Relaxed crystal structures

Bi2SnSe4 (R-3m), relaxed in vdW-DF3-opt2:
{"group": "R-3m", "cell": {"a": 4.189, "c": 39.16}, "sites": [["Bi", "6c", 0, 0, 0.428], ["Sn", "3a", 0, 0, 0], ["Se", "6c", 0, 0, 0.1344], ["Se", "6c", 0, 0, 0.2883]]}

CaBi2Se4 (R-3m), relaxed in vdW-DF3-opt2:
{"group": "R-3m", "cell": {"a": 4.171, "c": 39.14}, "sites": [["Ca", "3a", 0, 0, 0], ["Bi", "6c", 0, 0, 0.4267], ["Se", "6c", 0, 0, 0.1333], ["Se", "6c", 0, 0, 0.2904]]}

Bi2Te2S (R-3m), relaxed in r2SCAN:
{"group": "R-3m", "cell": {"a": 4.277, "c": 31.543}, "sites": [["Bi", "6c", 0, 0, 0.3887], ["Te", "6c", 0, 0, 0.2218], ["S", "3a", 0, 0, 0]]}

Bi2Se2S (R-3m), relaxed in vdW-DF3-opt2:
{"group": "R-3m", "cell": {"a": 4.113, "c": 28.47}, "sites": [["Bi", "6c", 0, 0, 0.3973], ["Se", "6c", 0, 0, 0.2131], ["S", "3a", 0, 0, 0]]}
